Relaxed structures from a DFT study of an interstitial O2 molecule in amorphous InGaZnO4

They can include metastable forms and reference structures, such as a clean host or a free molecule. Learned potentials proposed many of the starting structures, and made any amorphous part.

A periodic cell (Ga24In24O98Zn24, charge -2), relaxed in HSE06:
170
Lattice="12.9591 0 0 0 12.9591 0 0 0 12.9591" pbc="T T T"
Ga 9.095 12.301 0.017
O 7.492 0.407 0.15
Zn 1.125 10.312 0.163
O 3.36 5.737 0.29
In 5.383 6.112 0.343
O 10.37 0.573 0.407
Zn 11.32 9.765 0.491
In 10.351 2.621 0.613
In 12.175 6.953 0.809
Zn 8.808 8.254 0.76
Zn 11.972 12.666 1.023
O 9.692 4.484 1.22
O 7.709 6.752 1.175
O 2.685 9.82 1.207
O 0.392 1.071 1.335
O 12.598 10.837 1.44
O 6.597 2.571 1.515
In 2.443 4.287 1.53
O 10.533 8.264 1.485
In 4.319 11.075 1.603
O 6.029 9.617 1.696
O 8.875 11.404 1.723
O 3.485 12.947 1.726
Ga 7.047 0.844 1.899
O 3.951 2.962 2.052
O 5.604 5.392 2.245
Zn 1.621 12.728 2.194
O 0.807 7.102 2.263
Ga 7.285 10.829 2.358
O 0.632 3.976 2.512
O 6.128 12.297 2.462
O 10.919 2.541 2.673
Ga 5.577 3.591 2.662
In 2.246 8.463 2.665
Ga 3.668 1.387 2.898
O 11.492 6.019 2.951
Ga 7.655 6.324 2.977
O 8.419 0.979 3.115
In 12.864 2.068 3.145
O 4.099 7.736 3.07
Zn 9.83 12.564 3.147
O 11.691 12.581 3.191
In 10.2 4.373 3.302
Ga 0.367 5.626 3.27
Ga 12.525 10.938 3.316
O 1.376 11.274 3.441
O 2.844 5.231 3.52
O 1.963 1.321 3.594
Zn 10.671 7.834 3.584
O 8.164 4.666 3.653
Ga 4.548 6.043 3.808
O 4.191 10.707 3.821
In 5.47 9.029 3.93
O 7.342 10.006 3.963
O 5.06 1.352 4.125
O 6.319 6.987 4.107
O 8.807 7.374 4.096
O 11.851 9.413 4.054
O 5.371 4.135 4.457
Zn 5.064 12.36 4.497
O 1.92 8.886 4.694
Ga 2.43 10.816 4.957
In 8.006 1.037 5.074
O 0.542 5.523 5.098
O 9.396 12.091 5.144
O 12.948 1.762 5.197
Zn 7.178 4.48 5.28
O 10.87 4.091 5.382
O 3.099 12.595 5.446
Ga 1.776 1.197 5.495
Ga 7.492 7.657 5.526
Zn 8.197 10.631 5.504
In 2.426 4.782 5.59
O 11.291 7.221 5.623
O 4.023 6.289 5.703
O 6.697 12.461 5.732
In 12.885 8.951 5.827
In 4.876 2.569 5.946
O 2.784 2.756 5.913
O 7.054 2.64 6.045
Ga 11.868 5.496 5.962
O 5.996 8.759 6.029
O 0.689 10.92 6.043
Zn 11.459 2.352 6.254
In 3.026 8.066 6.372
O 9.525 1.485 6.532
O 8.67 8.909 6.468
O 7.141 6.026 6.555
O 3.405 10.123 6.604
Ga 9.94 12.606 6.83
Ga 10.245 7.985 6.924
O 1.152 7.926 7.193
O 1.437 0.407 7.271
O 11.336 9.412 7.256
Ga 5.392 6.014 7.354
Ga 0.159 11.973 7.393
O 4.728 1.02 7.477
O 4.847 4.219 7.512
In 3.342 12.109 7.5
Ga 6.263 12.822 7.485
O 11.568 12.921 7.497
Zn 8.11 2.4 7.718
O 2.105 5.141 7.71
O 12.185 5.522 7.762
O 4.342 7.442 7.991
In 5.406 9.409 7.974
O 8.832 11.686 7.984
O 12.415 2.548 8.083
O 5.298 11.453 8.113
O 9.679 6.88 8.259
Zn 8.644 9.773 8.359
Zn 8.156 5.709 8.473
O 7.156 0.935 8.641
Zn 1.392 1.708 8.727
Ga 3.366 4.242 8.659
In 0.836 6.577 8.705
O 8.409 3.834 8.885
Ga 12.192 4.118 8.907
Zn 11.806 9.647 9.103
O 12.909 11.207 9.09
Zn 11.652 1.038 9.229
O 6.309 6.072 9.161
O 7.099 9.056 9.164
O 3.011 2.565 9.268
O 2.616 12.216 9.437
In 4.84 1.528 9.592
Zn 8.556 12.918 9.58
O 9.87 1.388 9.776
O 12.37 7.861 9.781
O 4.306 9.383 9.799
O 9.937 9.316 9.889
O 10.849 4.336 10.148
In 4.072 7.379 10.126
O 0.373 0.927 10.227
Ga 9.429 3.122 10.24
O 0.453 4.765 10.177
O 3.876 5.186 10.215
In 10.446 7.091 10.224
Zn 5.93 4.622 10.396
O 2.029 7.112 10.449
Zn 7.084 7.624 10.437
Ga 1.01 11.973 10.417
O 4.952 12.848 10.738
O 5.939 2.756 10.752
In 3.784 11.083 10.787
O 8.568 6.487 10.864
Zn 0.851 8.529 11.074
O 8.169 11.819 11.144
Ga 9.015 10.152 11.227
O 1.777 10.3 11.203
In 2.159 5.176 11.591
Ga 12.112 4.715 11.702
O 5.47 7.577 11.788
Zn 6.323 12.386 11.906
O 8.835 3.179 11.977
O 10.897 6.157 12.137
O 7.93 9.081 12.243
O 0.246 12.165 12.206
In 0.789 1.791 12.291
O 11.979 2.963 12.298
O 6.622 4.836 12.286
O 1.631 12.758 12.298
O 10.248 10.895 12.363
Zn 6.852 2.812 12.47
O 5.051 10.928 12.518
O 2.134 3.297 12.567
In 8.695 5.351 12.623
O 12.828 8.684 12.716
Zn 5.999 9.251 12.688
O 0.425 5.543 12.795
